Relaxed point defects in MnN (Fm-3m)

Each is one defect in a periodic cell, named by the atoms that it adds and removes. Nearby atoms may have rearranged, and its site needn't be the most stable one. Unless it was free, the lattice is the bulk crystal's, which may come from another functional.

S in place of one N atom (Mn36N35S, net moment 0.3 μB), relaxed in r2SCAN:
72
Lattice="0 4.208 -8.2952 8.416 0 4.1476 4.208 -8.416 0" pbc="T T T"
Mn 4.211 -4.207 -8.288
Mn 6.308 -4.379 -6.222
N 4.171 -4.24 -6.22
Mn 4.034 -2.099 -6.218
S 6.315 -2.102 -6.22
Mn 2.087 0.008 -6.223
N 4.182 0.033 -6.221
N 2.09 2.048 -6.22
Mn 4.211 2.106 -6.22
N 2.104 -0.001 -4.153
Mn 8.42 0.003 -4.153
Mn 2.104 2.097 -4.17
N 4.216 2.104 -4.154
Mn 4.209 -4.205 -4.15
N 6.313 -4.225 -4.133
Mn 8.418 -4.209 -4.149
N 10.524 -4.212 -4.144
Mn 2.101 -2.101 -4.134
N 4.188 -2.099 -4.124
N 8.44 -2.102 -4.128
Mn 10.523 -2.102 -4.146
Mn 4.211 0.002 -4.15
N 6.316 0.025 -4.125
Mn 6.317 2.112 -4.135
N 8.42 2.106 -4.146
Mn 6.316 -2.1 -3.939
N 6.309 -6.324 -2.153
Mn 4.213 -6.311 -2.086
N 4.211 -4.196 -2.073
Mn 6.315 -4.206 -2.072
N 8.42 -4.215 -2.072
Mn 10.504 -4.227 -2.071
N 2.11 -2.096 -2.072
Mn 4.203 -2.096 -2.058
Mn 8.418 -2.101 -2.059
N 10.463 -2.097 -2.067
Mn 2.11 -0.009 -2.085
N 4.211 0.002 -2.073
Mn 6.313 0.013 -2.06
N 8.411 0.006 -2.072
Mn 4.22 2.1 -2.087
N 6.313 2.099 -2.073
Mn 8.392 2.091 -2.075
N 6.322 -2.088 -1.992
Mn 6.315 -6.312 -0.206
N 4.191 -6.31 -0.018
N 8.443 -6.313 -0.021
Mn 10.53 -6.311 -0.011
N 2.108 -4.2 -0.001
Mn 4.212 -4.203 0.004
N 6.317 -4.187 -0.012
Mn 8.422 -4.207 0.005
N 10.524 -4.206 0.001
Mn 2.106 -2.108 -0.01
N 4.206 -2.1 0.009
Mn 6.319 -2.093 0.026
N 8.429 -2.098 0.011
N 2.106 -0.021 -0.02
Mn 4.211 0.002 0.005
N 6.319 0.005 0.008
Mn 8.42 0.002 0.001
N 8.41 2.102 -0.009
Mn 8.597 -6.313 2.072
N 10.584 -6.316 2.069
N 8.46 -4.172 2.075
Mn 10.543 -4.185 2.073
Mn 6.323 -4.032 2.077
Mn 8.447 -2.087 2.078
N 6.333 -2.044 2.075
N 4.241 -0.029 2.076
Mn 6.336 -0.004 2.077
N 8.428 -0.003 2.074

Cl in place of one N atom (ClMn36N35, net moment 0.4 μB), relaxed in r2SCAN:
72
Lattice="0 4.208 -8.2952 8.416 0 4.1476 4.208 -8.416 0" pbc="T T T"
Mn 4.215 -4.203 -8.284
Mn 6.306 -4.434 -6.225
N 4.178 -4.229 -6.22
Mn 3.981 -2.096 -6.216
Cl 6.315 -2.102 -6.22
Mn 2.08 0.005 -6.224
N 4.187 0.021 -6.22
N 2.088 2.019 -6.224
Mn 4.211 2.106 -6.22
Mn 4.213 -4.201 -4.152
Mn 8.414 -4.205 -4.152
N 2.104 -0.003 -4.155
Mn 4.213 -0.001 -4.152
Mn 8.416 -0.001 -4.156
Mn 2.105 2.093 -4.18
N 4.215 2.104 -4.157
N 6.313 -4.216 -4.139
N 10.524 -4.208 -4.145
N 4.195 -2.099 -4.13
N 8.431 -2.102 -4.133
Mn 10.524 -2.102 -4.146
N 6.317 0.017 -4.129
Mn 6.318 2.116 -4.13
N 8.42 2.106 -4.146
Mn 6.314 -2.099 -3.879
N 6.31 -6.324 -2.178
Mn 4.218 -6.312 -2.089
N 4.215 -4.198 -2.073
Mn 6.315 -4.206 -2.073
N 8.415 -4.214 -2.072
Mn 10.498 -4.232 -2.07
N 2.108 -2.102 -2.072
Mn 4.201 -2.094 -2.056
Mn 8.413 -2.1 -2.056
N 10.436 -2.099 -2.064
Mn 2.11 -0.011 -2.087
N 4.211 0.002 -2.073
Mn 6.312 0.014 -2.059
N 8.407 0.001 -2.072
Mn 4.221 2.098 -2.089
N 6.315 2.106 -2.073
Mn 8.387 2.084 -2.077
N 6.321 -2.088 -1.967
Mn 6.317 -6.313 -0.266
N 4.2 -6.311 -0.013
N 8.436 -6.314 -0.015
Mn 10.533 -6.309 -0.014
N 2.107 -4.204 0
Mn 4.217 -4.207 0.006
N 6.317 -4.196 -0.006
Mn 8.418 -4.211 0.007
N 10.524 -4.206 0.001
Mn 2.105 -2.112 -0.015
N 4.208 -2.099 0.012
Mn 6.318 -2.089 0.035
N 8.426 -2.097 0.012
Mn 10.514 -2.103 0.016
N 2.106 -0.013 -0.016
Mn 4.21 0.005 0.007
N 6.32 0.007 0.01
Mn 8.42 0.002 0.001
N 8.413 2.101 -0.01
Mn 8.651 -6.316 2.07
N 10.61 -6.313 2.066
N 8.452 -4.184 2.075
Mn 10.549 -4.18 2.072
Mn 6.324 -3.978 2.08
Mn 8.452 -2.08 2.08
N 6.334 -2.015 2.079
N 4.235 -0.017 2.075
Mn 6.343 -0.002 2.079
N 8.432 0.003 2.074

B in place of one N atom (BMn36N35, net moment 0.6 μB), relaxed in r2SCAN:
72
Lattice="0 4.208 -8.2952 8.416 0 4.1476 4.208 -8.416 0" pbc="T T T"
N 4.225 -4.19 -6.221
Mn 6.313 -4.192 -6.224
N 8.397 -4.18 -6.221
Mn 4.227 -2.105 -6.219
B 6.312 -2.104 -6.221
Mn 2.106 -0.021 -6.225
N 4.227 -0.028 -6.222
Mn 6.311 -0.016 -6.219
N 2.106 2.068 -6.224
Mn 4.208 2.104 -6.221
Mn 4.214 -4.203 -4.151
N 6.313 -4.188 -4.154
N 8.39 -2.103 -4.15
N 2.106 -0.012 -4.154
Mn 8.41 -0.005 -4.15
N 0.009 2.105 -4.156
Mn 2.106 2.099 -4.17
N 4.208 2.105 -4.153
Mn 6.312 2.109 -4.152
Mn 8.41 -4.203 -4.149
N 10.52 -4.195 -4.146
N 4.227 -2.106 -4.148
Mn 6.312 -2.102 -4.11
Mn 10.52 -2.104 -4.148
Mn 4.212 -0.006 -4.149
N 6.312 -0.017 -4.148
N 10.52 -0.013 -4.149
N 8.416 2.104 -4.148
Mn 4.224 -6.311 -2.078
N 6.305 -6.313 -2.122
N 4.218 -4.208 -2.073
Mn 6.312 -4.208 -2.074
N 8.406 -4.208 -2.074
Mn 10.521 -4.199 -2.073
N 2.103 -2.103 -2.073
Mn 4.21 -2.106 -2.068
Mn 8.4 -2.105 -2.069
N 10.484 -2.097 -2.074
Mn 2.104 -0.002 -2.078
N 4.208 0 -2.074
Mn 6.312 0.002 -2.069
N 8.406 -0.007 -2.073
Mn 4.206 2.106 -2.079
N 6.313 2.103 -2.074
Mn 8.423 2.104 -2.077
N 6.319 -2.103 -2.026
Mn 4.214 -8.411 0.003
N 4.234 -6.313 0.002
Mn 6.312 -6.314 -0.038
N 8.397 -6.31 0.001
Mn 10.523 -6.309 0.001
Mn 4.214 -4.213 0.001
N 6.311 -4.228 0.007
Mn 8.41 -4.213 0.003
N 10.52 -4.208 0
Mn 2.104 -2.109 0.005
N 4.208 -2.105 0.005
Mn 6.309 -2.099 0.023
N 8.407 -2.105 0.009
Mn 10.517 -2.107 -0.001
N 2.104 0.017 0.001
Mn 4.203 0.006 0.001
N 6.31 0.012 0.007
Mn 8.416 0 0
Mn 8.397 -6.311 2.072
N 10.556 -6.319 2.074
N 8.399 -4.226 2.074
Mn 10.518 -4.217 2.073
N 6.31 -2.068 2.076
Mn 8.408 -2.104 2.077
Mn 6.31 0.021 2.077
N 8.426 0.007 2.073

P in place of one N atom (Mn36N35P, net moment 0.4 μB), relaxed in r2SCAN:
72
Lattice="0 4.208 -8.2952 8.416 0 4.1476 4.208 -8.416 0" pbc="T T T"
Mn 4.21 -4.208 -8.286
Mn 6.309 -4.357 -6.221
N 4.17 -4.24 -6.22
Mn 4.057 -2.101 -6.218
P 6.315 -2.102 -6.22
Mn 2.087 0 -6.223
N 4.183 0.031 -6.221
N 2.087 2.039 -6.219
Mn 4.211 2.106 -6.22
Mn 4.208 -4.204 -4.151
N 2.105 -0.002 -4.154
Mn 4.212 0.003 -4.15
Mn 8.42 0.004 -4.154
Mn 2.103 2.096 -4.177
N 4.216 2.104 -4.153
N 6.314 -4.222 -4.137
Mn 8.419 -4.21 -4.15
N 10.524 -4.211 -4.142
Mn 2.1 -2.1 -4.137
N 4.194 -2.1 -4.125
N 8.433 -2.102 -4.129
Mn 10.523 -2.102 -4.147
N 6.316 0.021 -4.129
Mn 6.317 2.112 -4.14
N 8.419 2.106 -4.146
Mn 6.316 -2.1 -3.96
N 6.302 -6.325 -2.166
Mn 4.22 -6.31 -2.087
N 4.211 -4.194 -2.072
Mn 6.316 -4.206 -2.073
N 8.42 -4.218 -2.073
Mn 10.504 -4.223 -2.07
N 2.111 -2.09 -2.07
Mn 4.207 -2.096 -2.058
Mn 8.411 -2.102 -2.058
N 10.452 -2.088 -2.07
Mn 2.11 -0.006 -2.085
N 4.212 0.002 -2.072
Mn 6.313 0.01 -2.06
N 8.409 0.007 -2.072
Mn 4.216 2.1 -2.087
N 6.312 2.094 -2.075
Mn 8.394 2.091 -2.076
N 6.329 -2.088 -1.978
Mn 6.314 -6.312 -0.185
N 4.197 -6.31 -0.016
N 8.436 -6.312 -0.02
Mn 10.53 -6.312 -0.008
N 2.108 -4.201 -0.003
Mn 4.212 -4.202 0.005
N 6.317 -4.191 -0.008
Mn 8.423 -4.208 0.006
N 10.524 -4.206 0.001
Mn 2.105 -2.108 -0.005
N 4.207 -2.1 0.008
Mn 6.32 -2.092 0.032
N 8.427 -2.099 0.012
N 2.107 -0.017 -0.016
Mn 4.211 0.001 0.005
N 6.319 0.005 0.009
Mn 8.42 0.002 0.001
N 8.411 2.103 -0.01
Mn 8.574 -6.311 2.073
N 10.594 -6.324 2.073
N 8.461 -4.172 2.075
Mn 10.543 -4.189 2.073
Mn 6.323 -4.055 2.076
Mn 8.445 -2.087 2.078
N 6.335 -2.035 2.074
N 4.241 -0.027 2.076
Mn 6.336 0.004 2.078
N 8.43 -0.003 2.074

F in place of one N atom (FMn36N35, net moment 0.1 μB), relaxed in r2SCAN:
72
Lattice="0 4.208 -8.2952 8.416 0 4.1476 4.208 -8.416 0" pbc="T T T"
Mn 4.22 -4.198 -8.283
Mn 6.311 -4.335 -6.224
N 4.215 -4.194 -6.219
Mn 4.078 -2.101 -6.217
F 6.316 -2.102 -6.22
Mn 2.088 -0.001 -6.224
N 4.218 -0.015 -6.22
N 2.103 2.035 -6.22
Mn 4.212 2.106 -6.22
Mn 4.22 -4.197 -4.153
N 6.315 -4.188 -4.155
Mn 8.409 -4.2 -4.151
N 2.107 -0.004 -4.151
Mn 4.219 -0.006 -4.152
Mn 8.411 -0.006 -4.156
N 0.008 2.105 -4.152
Mn 2.107 2.095 -4.175
N 4.21 2.104 -4.151
N 10.524 -4.2 -4.144
N 4.229 -2.1 -4.149
N 8.398 -2.102 -4.149
Mn 10.523 -2.102 -4.146
N 6.317 -0.015 -4.148
Mn 6.318 2.116 -4.14
N 8.42 2.106 -4.146
Mn 6.314 -2.1 -3.965
N 6.305 -6.318 -2.158
Mn 4.222 -6.31 -2.086
N 4.221 -4.205 -2.073
Mn 6.315 -4.206 -2.073
N 8.409 -4.207 -2.072
Mn 10.504 -4.22 -2.07
N 2.103 -2.104 -2.07
Mn 4.209 -2.096 -2.059
Mn 8.409 -2.101 -2.059
N 10.456 -2.093 -2.071
Mn 2.111 -0.002 -2.083
N 4.211 0.002 -2.073
Mn 6.312 0.006 -2.062
N 8.411 -0.006 -2.072
Mn 4.213 2.1 -2.086
N 6.32 2.108 -2.075
Mn 8.4 2.09 -2.077
N 6.325 -2.094 -1.987
Mn 6.317 -6.312 -0.18
N 4.233 -6.311 0.005
N 8.402 -6.312 0.004
Mn 10.53 -6.308 -0.004
N 2.107 -4.212 -0.001
Mn 4.222 -4.212 0.006
N 6.316 -4.224 0.01
Mn 8.411 -4.215 0.008
N 10.523 -4.206 0.001
Mn 2.105 -2.112 -0.005
N 4.213 -2.1 0.005
Mn 6.315 -2.091 0.03
N 8.415 -2.101 0.006
Mn 10.516 -2.105 0.006
N 2.106 0.019 0.003
Mn 4.204 0.01 0.007
N 6.315 0.008 0.005
Mn 8.419 0.002 0.001
N 8.413 -8.397 2.075
Mn 8.553 -6.311 2.073
N 10.591 -6.318 2.073
N 8.416 -4.218 2.075
Mn 10.542 -4.192 2.072
Mn 6.321 -4.077 2.079
Mn 8.439 -2.086 2.079
N 6.32 -2.031 2.075
Mn 6.335 0.005 2.079
N 8.428 0.01 2.074

As in place of one N atom (AsMn36N35, net moment 0.5 μB), relaxed in r2SCAN:
72
Lattice="0 4.208 -8.2952 8.416 0 4.1476 4.208 -8.416 0" pbc="T T T"
Mn 4.211 -4.208 -8.284
Mn 6.304 -4.409 -6.223
N 4.162 -4.247 -6.221
Mn 4.004 -2.102 -6.218
As 6.316 -2.102 -6.22
Mn 2.079 -0.003 -6.225
N 4.176 0.035 -6.221
N 2.082 2.017 -6.221
Mn 4.212 2.106 -6.22
Mn 4.208 -4.204 -4.152
Mn 8.418 -4.211 -4.151
N 2.104 -0.003 -4.157
Mn 4.212 0.002 -4.151
Mn 8.419 0.004 -4.156
Mn 2.102 2.093 -4.186
N 4.217 2.104 -4.156
N 6.312 -4.227 -4.137
N 10.523 -4.211 -4.142
Mn 2.098 -2.101 -4.133
N 4.189 -2.1 -4.12
N 8.437 -2.103 -4.126
Mn 10.523 -2.102 -4.146
N 6.316 0.027 -4.125
Mn 6.318 2.114 -4.136
N 8.419 2.106 -4.146
Mn 6.315 -2.1 -3.905
N 6.301 -6.328 -2.191
Mn 4.225 -6.31 -2.091
N 4.215 -4.192 -2.072
Mn 6.316 -4.206 -2.073
N 8.417 -4.219 -2.073
Mn 10.497 -4.23 -2.07
N 2.112 -2.089 -2.069
Mn 4.206 -2.095 -2.054
Mn 8.406 -2.102 -2.055
N 10.43 -2.087 -2.069
Mn 2.112 -0.009 -2.089
N 4.212 0.002 -2.072
Mn 6.311 0.013 -2.056
N 8.405 0.006 -2.072
Mn 4.218 2.099 -2.091
N 6.311 2.093 -2.075
Mn 8.384 2.085 -2.077
N 6.33 -2.083 -1.954
Mn 6.315 -6.313 -0.24
N 4.193 -6.31 -0.02
N 8.442 -6.312 -0.025
Mn 10.533 -6.311 -0.011
N 2.108 -4.201 -0.003
Mn 4.213 -4.201 0.006
N 6.317 -4.185 -0.008
Mn 8.422 -4.208 0.007
N 10.524 -4.206 0.001
Mn 2.105 -2.11 -0.009
N 4.207 -2.1 0.011
Mn 6.321 -2.089 0.041
N 8.428 -2.098 0.015
N 2.106 -0.023 -0.02
Mn 4.211 0.002 0.006
N 6.319 0.007 0.012
Mn 8.419 0.002 0.001
N 8.41 2.102 -0.013
Mn 8.627 -6.31 2.071
N 10.617 -6.324 2.071
N 8.469 -4.164 2.076
Mn 10.551 -4.182 2.073
Mn 6.327 -4.003 2.077
Mn 8.455 -2.081 2.08
N 6.341 -2.013 2.076
N 4.247 -0.032 2.076
Mn 6.345 0.007 2.08
N 8.434 -0.002 2.074

Se in place of one N atom (Mn36N35Se, net moment 0.5 μB), relaxed in r2SCAN:
72
Lattice="0 4.208 -8.2952 8.416 0 4.1476 4.208 -8.416 0" pbc="T T T"
Mn 4.211 -4.207 -8.286
Mn 6.304 -4.435 -6.224
N 4.161 -4.249 -6.221
Mn 3.978 -2.098 -6.217
Se 6.315 -2.102 -6.22
Mn 2.078 0.002 -6.224
N 4.173 0.037 -6.221
N 2.082 2.021 -6.221
Mn 4.212 2.107 -6.22
Mn 4.208 -4.204 -4.151
Mn 8.417 -4.209 -4.151
N 2.103 -0.004 -4.157
Mn 4.211 0.002 -4.151
Mn 8.419 0.003 -4.155
Mn 2.103 2.092 -4.183
N 4.218 2.104 -4.158
N 6.312 -4.231 -4.134
N 10.524 -4.211 -4.142
Mn 2.097 -2.102 -4.13
N 4.182 -2.099 -4.119
N 8.442 -2.102 -4.124
Mn 10.523 -2.102 -4.146
N 6.316 0.032 -4.121
Mn 6.317 2.115 -4.131
N 8.419 2.106 -4.146
Mn 6.314 -2.099 -3.879
N 6.308 -6.33 -2.185
Mn 4.221 -6.311 -2.091
N 4.215 -4.194 -2.072
Mn 6.315 -4.206 -2.072
N 8.416 -4.218 -2.073
Mn 10.496 -4.233 -2.07
N 2.111 -2.093 -2.071
Mn 4.202 -2.094 -2.053
Mn 8.41 -2.101 -2.054
N 10.436 -2.095 -2.065
Mn 2.112 -0.012 -2.09
N 4.212 0.002 -2.072
Mn 6.311 0.016 -2.056
N 8.405 0.005 -2.072
Mn 4.221 2.098 -2.092
N 6.312 2.097 -2.073
Mn 8.382 2.084 -2.077
N 6.324 -2.082 -1.96
Mn 6.315 -6.313 -0.266
N 4.188 -6.311 -0.022
N 8.448 -6.313 -0.026
Mn 10.533 -6.311 -0.015
N 2.108 -4.201 -0.003
Mn 4.214 -4.203 0.006
N 6.317 -4.181 -0.011
Mn 8.422 -4.208 0.006
N 10.524 -4.206 0.001
Mn 2.105 -2.111 -0.013
N 4.205 -2.099 0.013
Mn 6.32 -2.088 0.038
N 8.43 -2.097 0.015
N 2.106 -0.028 -0.024
Mn 4.211 0.002 0.006
N 6.321 0.008 0.011
Mn 8.42 0.002 0.001
N 8.409 2.101 -0.013
Mn 8.653 -6.314 2.071
N 10.612 -6.317 2.068
N 8.47 -4.163 2.076
Mn 10.551 -4.179 2.073
Mn 6.326 -3.977 2.078
Mn 8.457 -2.08 2.079
N 6.341 -2.017 2.076
N 4.25 -0.033 2.076
Mn 6.346 0.002 2.079
N 8.435 -0.002 2.074

C in place of one N atom (CMn36N35, net moment 0.3 μB), relaxed in r2SCAN:
72
Lattice="0 4.208 -8.2952 8.416 0 4.1476 4.208 -8.416 0" pbc="T T T"
N 4.215 -4.2 -6.222
Mn 6.313 -4.181 -6.222
N 8.408 -4.196 -6.221
Mn 4.237 -2.105 -6.221
C 6.312 -2.104 -6.221
Mn 2.106 -0.012 -6.223
N 4.216 -0.012 -6.221
Mn 6.311 -0.027 -6.221
N 2.104 2.092 -6.222
Mn 4.208 2.104 -6.221
N 6.313 -4.198 -4.151
Mn 6.312 -2.103 -4.155
N 8.402 -2.104 -4.15
N 0.005 2.105 -4.151
Mn 2.105 2.103 -4.158
Mn 6.312 2.105 -4.151
Mn 4.21 -4.206 -4.148
Mn 8.414 -4.206 -4.148
N 10.52 -4.201 -4.146
N 4.219 -2.105 -4.149
Mn 10.52 -2.104 -4.148
N 2.105 -0.006 -4.15
Mn 4.21 -0.002 -4.148
N 6.312 -0.009 -4.15
Mn 8.414 -0.002 -4.148
N 4.208 2.104 -4.148
N 8.416 2.104 -4.148
Mn 4.217 -6.311 -2.076
N 6.308 -6.313 -2.094
N 4.212 -4.207 -2.073
Mn 6.312 -4.208 -2.074
N 8.411 -4.209 -2.074
Mn 10.522 -4.202 -2.073
N 2.104 -2.102 -2.073
Mn 4.211 -2.105 -2.071
N 6.316 -2.103 -2.053
Mn 8.407 -2.105 -2.072
N 10.508 -2.1 -2.074
Mn 2.103 0 -2.076
N 4.208 0 -2.074
Mn 6.313 0 -2.072
N 8.411 -0.003 -2.073
Mn 4.205 2.105 -2.076
N 6.312 2.102 -2.074
Mn 8.421 2.105 -2.075
Mn 4.21 -8.414 0.001
N 4.222 -6.312 0.003
Mn 6.312 -6.313 0.007
N 8.405 -6.311 0.001
Mn 10.52 -6.311 0.002
Mn 4.21 -4.21 0
N 6.311 -4.218 0.004
Mn 8.414 -4.21 0.001
N 10.52 -4.208 0
Mn 2.104 -2.105 0.004
N 4.208 -2.104 0.001
Mn 6.311 -2.103 0.011
N 8.411 -2.105 0.003
Mn 10.52 -2.105 -0.002
N 2.104 0.009 0.002
Mn 4.206 0.002 0
N 6.311 0.006 0.002
Mn 8.416 0 0
Mn 8.387 -6.311 2.073
N 10.532 -6.316 2.074
N 8.409 -4.216 2.074
Mn 10.518 -4.214 2.073
N 6.312 -2.092 2.074
Mn 8.411 -2.105 2.075
Mn 6.31 0.012 2.075
N 8.42 0.003 2.073
N 10.52 -4.215 4.146
